Relaxed structures from a DFT study of interstitial H near the interface of orthorhombic Hf0.5Zr0.5O2(100) on amorphous SiO2

They can include metastable forms and reference structures, such as a clean host or a free molecule. Learned potentials proposed many of the starting structures, and made any amorphous part.

A periodic cell (HHf25O174Si37Zr25, charge +1), relaxed in r2SCAN:
262
Lattice="11.3069 0 0 0.0483 11.343 0 0 0 25.8547" pbc="T T T"
O 11.175 10.259 0.022
O 2.879 6.008 0.11
O 6.712 1.069 0.17
O 4.947 7.651 0.223
O 9.301 1.871 0.269
O 0.366 6.787 0.273
O 7.273 8.847 0.264
O 4.875 4.119 0.381
O 2.434 10.915 0.354
Zr 9.115 4.115 0.948
Zr 2.404 1.834 0.964
Hf 1.11 4.995 0.976
Hf 3.557 9.308 1.059
Zr 11.291 8.595 1.186
Zr 4.634 5.839 1.287
Zr 6.829 10.695 1.286
Hf 10.454 0.609 1.441
Hf 5.895 2.784 1.357
Hf 8.226 7.39 1.396
O 8.793 10.746 1.742
O 4.24 1.598 1.769
O 10.921 3.688 1.822
O 6.589 6.196 1.846
O 1.867 8.438 1.852
O 7.675 3.319 2.42
O 2.019 3.397 2.448
O 5.303 10.077 2.394
O 0.931 1.085 2.453
O 3.152 5.576 2.614
O 8.891 5.606 2.578
O 9.903 7.926 2.551
O 6.468 1.021 2.749
O 4.158 7.903 2.654
O 11.035 10.232 2.679
O 0.68 6.138 2.909
O 5.269 4.053 2.984
O 7.479 8.68 2.959
O 3.002 10.724 3.007
O 9.778 1.626 3.101
Zr 4.584 0.509 3.623
Zr 0.251 2.856 3.623
Zr 7.055 5.121 3.648
Zr 2.419 7.335 3.616
Zr 9.266 9.7 3.723
Hf 7.939 1.818 4.021
Hf 3.419 4.086 4.01
Hf 10.296 6.307 4.016
Hf 5.647 8.591 3.96
Hf 1.252 10.886 3.981
O 3.494 1.999 4.448
O 10.328 4.249 4.51
O 5.816 6.534 4.459
O 1.24 8.798 4.483
O 8.09 11.107 4.52
O 0.505 1.286 5.028
O 5.064 10.342 5.024
O 7.288 3.564 5.055
O 2.754 5.82 5.104
O 9.568 8.097 5.053
O 1.674 3.564 5.231
O 8.464 5.838 5.217
O 6.181 1.303 5.339
O 3.939 8.09 5.261
O 10.715 10.389 5.27
O 4.68 4.26 5.708
O 0.19 6.53 5.705
O 6.96 8.817 5.667
O 2.482 11.091 5.703
O 9.166 2.025 5.753
Zr 2.308 1.812 6.289
Zr 9.104 4.092 6.303
Zr 4.573 6.352 6.283
Zr 0.075 8.639 6.273
Zr 6.853 10.897 6.292
Hf 10.365 0.643 6.612
Hf 8.12 7.437 6.593
Hf 3.653 9.69 6.614
Hf 5.855 2.89 6.664
Hf 1.363 5.144 6.658
O 6.427 6.245 7.106
O 1.927 8.572 7.125
O 4.139 1.748 7.181
O 10.95 3.989 7.161
O 8.681 10.845 7.17
O 0.826 1.141 7.599
O 9.891 7.969 7.642
O 7.622 3.447 7.723
O 3.143 5.671 7.693
O 5.404 10.247 7.659
O 8.777 5.705 7.845
O 11.039 10.23 7.831
O 1.994 3.406 7.941
O 4.278 7.996 7.873
O 6.531 1.173 7.988
O 0.751 6.284 8.34
O 7.511 8.58 8.328
O 9.765 1.767 8.424
O 5.235 3.971 8.424
O 3.064 10.832 8.375
Zr 6.937 5.24 8.918
Zr 2.506 7.452 8.886
Zr 9.216 9.76 8.892
Zr 4.748 0.658 8.969
Zr 0.176 2.906 8.958
Hf 1.219 10.847 9.146
Hf 10.208 6.446 9.181
Hf 5.702 8.726 9.298
Hf 7.932 1.951 9.357
Hf 3.42 4.064 9.356
O 5.692 6.631 9.693
O 1.214 8.791 9.657
O 10.3 4.383 9.813
O 3.532 1.991 9.991
O 8.288 11.301 9.98
O 0.638 1.233 10.114
O 9.603 8.182 10.241
O 2.731 5.853 10.268
O 5.167 10.486 10.259
O 7.296 3.728 10.422
O 8.407 6.008 10.41
O 10.715 10.409 10.369
O 1.599 3.576 10.63
O 3.891 8.234 10.575
O 6.19 1.48 10.65
O 11.316 6.582 11.015
O 7.024 8.973 10.953
O 9.17 2.239 11.148
O 4.654 4.319 11.066
O 2.269 10.855 11.141
Zr 0.137 8.698 11.449
Zr 2.189 1.573 11.518
Zr 9.042 4.313 11.499
Zr 4.46 6.431 11.469
Hf 9.997 0.446 11.671
Zr 6.744 10.986 11.697
Hf 8.241 7.589 11.845
Hf 1.24 5.309 11.857
Hf 5.909 3.072 12.121
O 6.393 6.408 12.176
O 1.817 8.261 12.332
Hf 3.348 9.527 12.343
O 10.879 4.038 12.493
O 0.279 1.516 12.616
O 8.475 11.142 12.607
O 3.001 5.862 12.859
O 9.898 8.218 12.896
O 3.472 1.03 12.991
O 8.793 5.84 13.016
O 10.984 10.373 12.958
O 5.161 10.414 13.109
O 6.087 1.297 13.167
O 7.459 3.836 13.241
O 4.621 7.775 13.221
O 1.912 3.323 13.264
Si 0.299 2.921 13.385
O 7.3 8.327 13.546
O 4.555 3.473 13.605
Si 6.117 7.275 13.592
Si 4.792 0.53 13.801
O 0.785 5.892 13.789
Si 10.325 9.328 14.018
Si 7.822 5.178 14.157
O 2.694 9.901 14.223
Si 2.257 6.173 14.347
Si 3.172 3.563 14.388
O 6.511 6.061 14.643
O 11.055 2.762 14.846
O 0.271 8.791 14.88
O 9.169 9.636 15.117
O 2.883 4.933 15.193
O 2.489 7.485 15.248
Si 1.85 8.98 15.226
O 4.742 0.673 15.435
O 2.872 2.401 15.486
O 8.698 4.962 15.505
O 0.329 0.321 15.938
Si 11.099 1.827 16.147
Si 4.091 1.843 16.377
O 9.459 7.361 16.46
O 9.548 1.662 16.567
O 5.106 3.114 16.583
Si 9.154 8.951 16.59
Si 9.416 5.765 16.724
O 1.724 9.615 16.758
O 10.845 5.061 17.049
Si 0.441 10.534 17.114
O 0.614 2.67 17.256
O 7.723 9.171 17.391
O 10.365 9.704 17.403
O 7.525 2.973 17.483
Si 6.055 3.513 17.822
O 3.615 1.426 17.886
Si 8.832 2.18 17.899
Si 11.182 3.849 18.083
O 8.659 5.518 18.119
O 6.115 5.09 18.207
O 0.524 0.125 18.484
O 8.471 0.842 18.745
O 9.857 3.121 18.724
Si 7.026 8.86 18.837
Si 7.368 5.764 19.019
O 5.564 2.662 19.106
O 7.341 7.351 19.244
O 5.435 8.999 19.183
O 0.796 4.325 19.293
Si 4.211 1.818 19.359
O 1.347 6.884 19.681
O 0.841 9.423 19.929
O 7.733 9.896 19.897
Si 0.432 10.944 19.975
Si 8.456 11.303 20.044
O 4.621 0.45 20.098
O 3.305 2.639 20.444
Si 1.232 5.414 20.367
O 10.053 10.705 20.381
O 7.523 5.077 20.464
Si 1.627 8.187 20.587
O 3.173 8.607 20.585
Si 4.777 8.731 20.668
H 9.976 9.792 20.709
O 2.692 5.101 20.948
O 0.907 0.521 21.145
O 5.132 4.334 21.217
O 8.038 0.81 21.313
O 5.366 7.405 21.373
Si 3.616 3.899 21.464
O 0.213 5.508 21.627
Si 4.666 0.121 21.689
Si 6.63 4.594 21.721
O 5.154 9.921 21.707
O 0.888 7.997 22.019
O 7.287 3.214 22.226
O 3.221 0.326 22.326
Si 7.231 1.634 22.446
O 5.721 1.074 22.461
Si 1.683 0.682 22.581
Si 0.424 6.623 22.8
O 6.549 5.702 22.899
Si 5.543 6.979 22.937
O 1.431 2.173 23.13
O 3.425 3.68 23.06
O 4.127 6.68 23.63
O 10.381 6.733 23.663
O 1.174 10.949 23.657
O 8.049 1.343 23.803
O 1.65 6.284 23.765
O 6.239 8.188 23.775
Si 2.536 2.866 24.156
Si 2.852 6.966 24.636
O 3.303 1.708 24.953
O 2.691 8.495 25.122
Si 7.913 1.895 25.299
Si 10.196 6.43 25.269
Si 5.896 8.676 25.265
Si 1.119 11.101 25.262
O 1.887 3.589 25.5
O 10.699 4.795 25.529
O 7.434 3.404 25.624
O 5.219 10.105 25.617
O 0.578 1.228 25.776
O 8.643 5.888 25.811
O 9.687 7.974 25.847

A periodic cell (HHf25O174Si37Zr25, charge +1), relaxed in r2SCAN:
262
Lattice="11.3069 0 0 0.0483 11.343 0 0 0 25.8547" pbc="T T T"
O 9.685 7.984 0.011
O 11.196 10.262 0.029
O 6.725 1.064 0.168
O 2.875 6.005 0.162
O 4.947 7.641 0.225
O 9.305 1.88 0.289
O 0.348 6.779 0.311
O 7.266 8.834 0.253
O 4.868 4.107 0.404
O 2.454 10.919 0.383
Zr 2.419 1.842 0.958
Zr 9.113 4.118 0.959
Hf 1.095 4.978 0.964
Hf 3.561 9.296 1.066
Zr 11.296 8.601 1.195
Zr 4.644 5.832 1.302
Zr 6.835 10.687 1.279
Hf 10.466 0.609 1.442
Hf 5.906 2.776 1.369
Hf 8.228 7.395 1.406
O 8.801 10.737 1.741
O 4.249 1.588 1.775
O 10.919 3.682 1.832
O 6.595 6.192 1.861
O 1.867 8.438 1.875
O 7.688 3.317 2.437
O 2.029 3.408 2.446
O 5.316 10.08 2.403
O 0.942 1.088 2.461
O 8.897 5.607 2.589
O 9.911 7.925 2.565
O 3.197 5.582 2.663
O 4.165 7.91 2.661
O 11.042 10.234 2.688
O 6.482 1.018 2.751
O 0.698 6.124 2.932
O 5.285 4.032 3.006
O 7.483 8.68 2.966
O 3.012 10.716 3.034
O 9.788 1.615 3.113
Zr 4.596 0.506 3.626
Zr 0.262 2.853 3.626
Zr 2.426 7.33 3.624
Zr 7.061 5.116 3.658
Zr 9.273 9.699 3.727
Hf 7.949 1.814 4.026
Hf 3.428 4.08 4.026
Hf 10.307 6.303 4.021
Hf 5.651 8.591 3.966
Hf 1.26 10.884 3.987
O 3.496 1.988 4.459
O 10.332 4.241 4.519
O 5.822 6.532 4.472
O 1.242 8.793 4.499
O 8.093 11.101 4.53
O 0.51 1.283 5.039
O 5.069 10.339 5.038
O 7.296 3.559 5.069
O 2.755 5.817 5.13
O 9.572 8.095 5.064
O 1.68 3.558 5.242
O 8.471 5.833 5.227
O 6.184 1.299 5.344
O 3.943 8.086 5.268
O 10.716 10.386 5.278
O 4.687 4.255 5.722
O 0.186 6.523 5.724
O 6.963 8.812 5.681
O 2.478 11.083 5.723
O 9.169 2.018 5.766
Zr 2.312 1.804 6.296
Zr 9.11 4.087 6.307
Zr 4.578 6.349 6.289
Zr 0.08 8.634 6.277
Zr 6.856 10.893 6.297
Hf 10.37 0.637 6.616
Hf 8.127 7.431 6.598
Hf 3.657 9.683 6.621
Hf 5.862 2.883 6.67
Hf 1.367 5.138 6.666
O 6.434 6.238 7.116
O 1.933 8.56 7.135
O 4.143 1.743 7.195
O 10.954 3.978 7.173
O 8.685 10.839 7.182
O 0.828 1.136 7.612
O 7.627 3.441 7.734
O 3.15 5.661 7.707
O 9.894 7.964 7.656
O 5.409 10.241 7.675
O 11.044 10.223 7.836
O 8.785 5.698 7.855
O 4.285 7.988 7.88
O 6.534 1.165 7.994
O 1.997 3.399 7.953
O 7.517 8.572 8.344
O 9.768 1.759 8.437
O 5.241 3.963 8.434
O 0.754 6.274 8.353
O 3.068 10.825 8.385
Zr 6.942 5.236 8.922
Zr 2.509 7.439 8.887
Zr 9.224 9.752 8.895
Zr 4.749 0.65 8.977
Zr 0.177 2.898 8.963
Hf 1.221 10.845 9.149
Hf 10.211 6.442 9.189
Hf 5.706 8.719 9.303
Hf 7.933 1.945 9.359
Hf 3.427 4.056 9.357
O 5.694 6.625 9.7
O 1.22 8.784 9.662
O 10.31 4.377 9.834
O 3.531 1.984 10.002
O 8.29 11.292 9.991
O 0.63 1.227 10.129
O 2.73 5.84 10.276
O 9.609 8.176 10.258
O 5.154 10.474 10.282
O 7.299 3.722 10.43
O 8.411 6.004 10.417
O 10.719 10.398 10.375
O 6.19 1.473 10.648
O 1.6 3.561 10.648
O 3.89 8.222 10.574
O 11.323 6.576 11.029
O 7.022 8.963 10.971
O 4.663 4.316 11.069
O 2.265 10.853 11.132
O 9.164 2.227 11.159
Zr 0.155 8.69 11.45
Zr 2.182 1.572 11.527
Zr 9.042 4.304 11.504
Zr 4.465 6.42 11.47
Hf 9.999 0.438 11.67
Zr 6.759 10.982 11.696
Hf 1.233 5.284 11.86
Hf 8.252 7.586 11.855
Hf 5.91 3.062 12.119
O 6.403 6.411 12.177
O 1.835 8.271 12.339
Hf 3.378 9.536 12.298
O 10.862 4.02 12.53
O 0.265 1.502 12.634
O 8.491 11.111 12.618
O 3.003 5.829 12.853
O 9.914 8.213 12.924
O 3.481 1.004 12.979
O 8.792 5.837 13.014
O 11.015 10.369 12.964
O 5.181 10.402 13.112
O 6.101 1.286 13.16
O 7.454 3.833 13.25
O 4.626 7.766 13.213
O 1.884 3.297 13.292
Si 0.27 2.896 13.422
O 4.532 3.436 13.593
Si 6.12 7.271 13.593
O 7.314 8.313 13.577
Si 4.805 0.521 13.794
O 0.788 5.88 13.794
Si 10.366 9.329 14.02
Si 7.816 5.179 14.153
O 2.725 9.901 14.191
Si 2.269 6.136 14.336
Si 3.159 3.528 14.395
O 6.501 6.05 14.643
O 10.997 2.705 14.879
O 0.298 8.805 14.915
O 2.881 4.901 15.196
O 2.527 7.456 15.212
Si 1.903 8.946 15.165
O 9.231 9.671 15.153
O 4.766 0.685 15.424
O 2.848 2.36 15.484
O 8.71 5.001 15.494
O 0.387 0.322 15.978
Si 11.046 1.794 16.199
Si 4.1 1.85 16.363
O 5.048 3.177 16.526
O 9.533 7.375 16.459
O 9.514 1.527 16.648
Si 9.13 8.922 16.568
Si 9.419 5.766 16.731
O 1.847 9.556 16.716
O 10.821 5.029 17.07
Si 0.706 10.578 17.134
O 0.536 2.634 17.322
O 7.498 3.102 17.288
O 7.788 9.189 17.441
O 10.434 9.747 17.453
Si 6.034 3.606 17.731
O 3.667 1.415 17.871
Si 8.677 2.193 17.864
Si 11.087 3.819 18.133
O 6.1 5.181 18.138
O 8.642 5.597 18.117
H 10.122 10.072 18.339
O 0.885 0.002 18.527
O 8.013 0.999 18.723
O 9.724 3.11 18.703
Si 7.027 8.92 18.907
O 5.572 2.765 19.03
Si 7.336 5.819 19.008
O 5.421 9.032 19.176
Si 4.266 1.861 19.33
O 7.328 7.399 19.286
O 0.671 4.302 19.357
O 1.242 6.882 19.693
O 10.042 11.079 19.792
O 7.72 9.99 19.902
Si 8.417 0.072 19.973
Si 0.335 10.948 19.991
O 4.737 0.53 20.093
O 0.585 9.376 20.052
O 3.305 2.66 20.381
O 7.475 5.074 20.422
Si 1.163 5.415 20.39
O 3.073 8.678 20.425
Si 1.538 8.202 20.586
Si 4.674 8.759 20.623
O 2.644 5.1 20.915
O 0.831 0.471 21.2
O 5.092 4.352 21.199
O 8.153 0.847 21.331
Si 3.579 3.905 21.429
O 5.219 7.423 21.355
Si 4.682 0.158 21.674
Si 6.595 4.6 21.694
O 0.188 5.496 21.681
O 5.036 9.926 21.686
O 1.022 7.939 22.096
O 7.248 3.223 22.21
O 3.227 0.443 22.262
Si 7.281 1.636 22.43
O 5.789 1.017 22.479
Si 1.672 0.678 22.576
O 6.513 5.739 22.843
Si 0.443 6.605 22.847
Si 5.481 6.995 22.907
O 3.383 3.667 23.023
O 1.387 2.159 23.147
O 4.096 6.659 23.651
O 10.39 6.757 23.689
O 6.183 8.202 23.749
O 1.259 10.928 23.68
O 8.087 1.393 23.806
O 1.626 6.209 23.851
Si 2.51 2.861 24.138
Si 2.835 6.941 24.669
O 3.298 1.718 24.945
O 2.672 8.475 25.15
Si 7.922 1.904 25.305
Si 10.189 6.438 25.284
Si 5.885 8.668 25.255
Si 1.149 11.098 25.273
O 1.88 3.59 25.492
O 10.688 4.794 25.534
O 7.432 3.407 25.649
O 5.212 10.097 25.627
O 0.593 1.224 25.784
O 8.639 5.894 25.824

A periodic cell (HHf25O174Si37Zr25, charge +1), relaxed in r2SCAN:
262
Lattice="11.3069 0 0 0.0483 11.343 0 0 0 25.8547" pbc="T T T"
O 9.678 7.991 0.022
O 2.859 5.999 0.135
O 11.195 10.245 0.052
O 6.729 1.063 0.158
O 4.941 7.641 0.216
O 7.256 8.84 0.237
O 9.305 1.891 0.296
O 0.35 6.79 0.286
O 4.855 4.105 0.397
O 2.453 10.928 0.41
Zr 2.406 1.845 0.961
Zr 9.1 4.132 0.954
Hf 1.081 4.984 0.955
Hf 3.566 9.312 1.089
Zr 11.292 8.587 1.22
Zr 4.633 5.833 1.29
Zr 6.83 10.69 1.279
Hf 10.456 0.607 1.445
Hf 5.899 2.778 1.364
Hf 8.211 7.403 1.404
O 8.794 10.742 1.74
O 4.24 1.591 1.768
O 10.908 3.7 1.825
O 6.583 6.192 1.853
O 1.87 8.441 1.876
O 7.679 3.322 2.431
O 2.017 3.415 2.436
O 5.307 10.087 2.404
O 0.934 1.091 2.459
O 3.183 5.588 2.649
O 8.885 5.615 2.582
O 9.891 7.929 2.571
O 6.474 1.025 2.746
O 4.165 7.911 2.663
O 11.032 10.236 2.698
O 0.683 6.146 2.916
O 5.276 4.037 2.997
O 7.47 8.692 2.955
O 3.008 10.716 3.039
O 9.783 1.623 3.11
Zr 4.591 0.514 3.629
Zr 0.253 2.859 3.623
Zr 2.423 7.336 3.628
Zr 7.053 5.121 3.656
Zr 9.264 9.703 3.735
Hf 7.942 1.821 4.025
Hf 3.421 4.087 4.021
Hf 10.298 6.308 4.022
Hf 5.646 8.598 3.971
Hf 1.253 10.889 3.993
O 3.488 1.996 4.452
O 10.327 4.248 4.513
O 5.819 6.539 4.469
O 1.236 8.799 4.497
O 8.086 11.11 4.527
O 0.504 1.291 5.037
O 5.064 10.347 5.039
O 7.29 3.565 5.065
O 2.752 5.821 5.123
O 9.567 8.1 5.067
O 1.674 3.565 5.235
O 8.466 5.838 5.224
O 6.178 1.306 5.34
O 3.938 8.092 5.267
O 10.712 10.392 5.282
O 4.681 4.259 5.716
O 0.185 6.529 5.717
O 6.963 8.82 5.676
O 2.473 11.091 5.723
O 9.164 2.025 5.762
Zr 2.307 1.812 6.296
Zr 9.105 4.093 6.308
Zr 4.575 6.355 6.291
Zr 0.075 8.64 6.282
Zr 6.853 10.902 6.3
Hf 10.365 0.645 6.62
Hf 8.124 7.437 6.601
Hf 3.653 9.691 6.624
Hf 5.857 2.89 6.672
Hf 1.363 5.144 6.665
O 6.432 6.241 7.112
O 1.93 8.567 7.132
O 4.138 1.747 7.191
O 10.95 3.984 7.168
O 8.681 10.846 7.18
O 0.826 1.143 7.611
O 7.624 3.447 7.731
O 3.146 5.668 7.703
O 9.893 7.969 7.656
O 5.408 10.246 7.676
O 11.039 10.231 7.839
O 1.994 3.407 7.949
O 8.784 5.704 7.854
O 4.283 7.993 7.874
O 6.53 1.173 7.993
O 7.516 8.576 8.337
O 9.765 1.768 8.433
O 5.238 3.97 8.43
O 0.752 6.28 8.35
O 3.065 10.829 8.383
Zr 6.945 5.239 8.924
Zr 2.507 7.448 8.889
Zr 9.221 9.758 8.9
Zr 4.747 0.655 8.98
Zr 0.175 2.906 8.965
Hf 10.211 6.448 9.194
Hf 1.218 10.851 9.153
Hf 5.706 8.724 9.302
Hf 7.932 1.95 9.363
Hf 3.424 4.062 9.358
O 5.697 6.629 9.694
O 1.216 8.791 9.659
O 10.309 4.383 9.833
O 3.528 1.991 9.995
O 8.286 11.299 9.986
O 0.626 1.236 10.129
O 2.731 5.847 10.274
O 9.612 8.183 10.257
O 5.145 10.477 10.287
O 7.3 3.727 10.429
O 8.414 6.009 10.419
O 10.718 10.406 10.38
O 6.188 1.477 10.65
O 1.601 3.57 10.646
O 3.894 8.223 10.557
O 11.323 6.581 11.031
O 7.029 8.973 10.958
O 4.663 4.318 11.068
O 2.266 10.866 11.127
O 9.167 2.233 11.161
Zr 2.183 1.581 11.527
Zr 9.044 4.31 11.509
Zr 4.469 6.424 11.466
Zr 0.156 8.698 11.461
Hf 10.006 0.444 11.681
Zr 6.761 10.987 11.7
Hf 1.24 5.296 11.866
Hf 8.258 7.596 11.858
Hf 5.908 3.068 12.126
O 6.407 6.42 12.172
O 1.851 8.273 12.315
Hf 3.392 9.544 12.28
O 10.868 4.03 12.534
O 0.272 1.512 12.637
O 8.489 11.126 12.618
O 3.017 5.833 12.854
O 9.914 8.225 12.926
O 3.491 1.023 12.972
O 8.794 5.846 13.018
O 11.01 10.375 12.97
O 5.188 10.414 13.107
O 6.106 1.296 13.167
O 7.452 3.845 13.247
O 4.631 7.782 13.194
O 1.893 3.309 13.29
Si 0.28 2.907 13.426
O 4.539 3.446 13.604
Si 6.123 7.287 13.585
O 7.313 8.333 13.56
Si 4.807 0.529 13.796
O 0.803 5.896 13.796
Si 10.376 9.328 14.04
Si 7.813 5.19 14.155
O 2.749 9.911 14.164
Si 2.287 6.149 14.338
Si 3.162 3.535 14.401
O 6.498 6.068 14.637
O 11.027 2.719 14.887
O 0.344 8.782 14.867
O 2.885 4.909 15.201
O 2.568 7.471 15.205
Si 1.936 8.962 15.155
O 9.276 9.659 15.199
O 4.761 0.691 15.426
O 2.842 2.367 15.49
O 8.692 4.995 15.502
O 0.326 0.296 15.969
Si 11.032 1.78 16.191
Si 4.092 1.849 16.37
O 5.033 3.182 16.538
O 9.564 7.356 16.467
O 9.483 1.572 16.604
Si 9.412 5.766 16.732
Si 9.269 8.939 16.653
O 1.876 9.594 16.686
O 10.803 4.999 17.072
Si 0.619 10.506 17.099
O 0.518 2.599 17.341
O 7.477 3.105 17.315
O 7.867 9.166 17.479
O 10.57 9.602 17.477
Si 6.015 3.621 17.741
O 3.67 1.412 17.884
Si 8.66 2.181 17.85
Si 11.061 3.791 18.131
O 6.086 5.2 18.133
O 8.637 5.602 18.128
O 0.938 11.312 18.492
O 8.032 0.95 18.68
O 9.706 3.084 18.715
Si 7.091 8.928 18.917
Si 7.326 5.825 19.009
O 5.546 2.797 19.051
H 11.262 8.962 19.092
O 5.468 9.079 19.173
Si 4.254 1.874 19.342
O 7.315 7.397 19.334
O 0.639 4.3 19.36
O 1.282 6.884 19.656
O 0.45 9.282 19.89
O 7.792 9.975 19.943
Si 0.309 11.015 19.929
Si 8.42 0.092 19.982
O 10.068 11.251 20.014
O 4.741 0.566 20.135
O 3.271 2.664 20.385
O 7.446 5.05 20.411
Si 1.149 5.41 20.375
O 3.045 8.807 20.375
Si 1.585 8.178 20.561
Si 4.686 8.821 20.593
O 2.624 5.108 20.911
O 1.031 0.209 21.184
O 5.063 4.348 21.24
O 8.047 0.919 21.284
O 5.122 7.454 21.336
Si 3.547 3.901 21.438
O 0.164 5.578 21.646
Si 4.717 0.186 21.714
Si 6.573 4.623 21.701
O 5.062 9.951 21.683
O 0.983 8.023 22.036
O 7.231 3.275 22.276
O 3.289 0.441 22.362
O 5.786 1.054 22.546
Si 7.27 1.682 22.452
Si 1.723 0.594 22.61
O 6.502 5.807 22.804
Si 0.418 6.672 22.827
Si 5.446 7.036 22.885
O 3.298 3.67 23.02
O 1.356 2.083 23.114
O 4.084 6.666 23.647
O 10.375 6.805 23.679
O 6.142 8.246 23.727
O 1.278 10.865 23.712
O 8.116 1.409 23.8
O 1.62 6.293 23.8
Si 2.446 2.834 24.126
Si 2.83 6.968 24.669
O 3.257 1.714 24.938
O 2.677 8.496 25.156
Si 5.868 8.681 25.248
Si 7.928 1.908 25.304
Si 10.176 6.456 25.278
Si 1.149 11.076 25.3
O 1.824 3.583 25.468
O 10.672 4.813 25.517
O 7.426 3.409 25.645
O 5.199 10.106 25.637
O 0.582 1.207 25.779
O 8.624 5.908 25.811
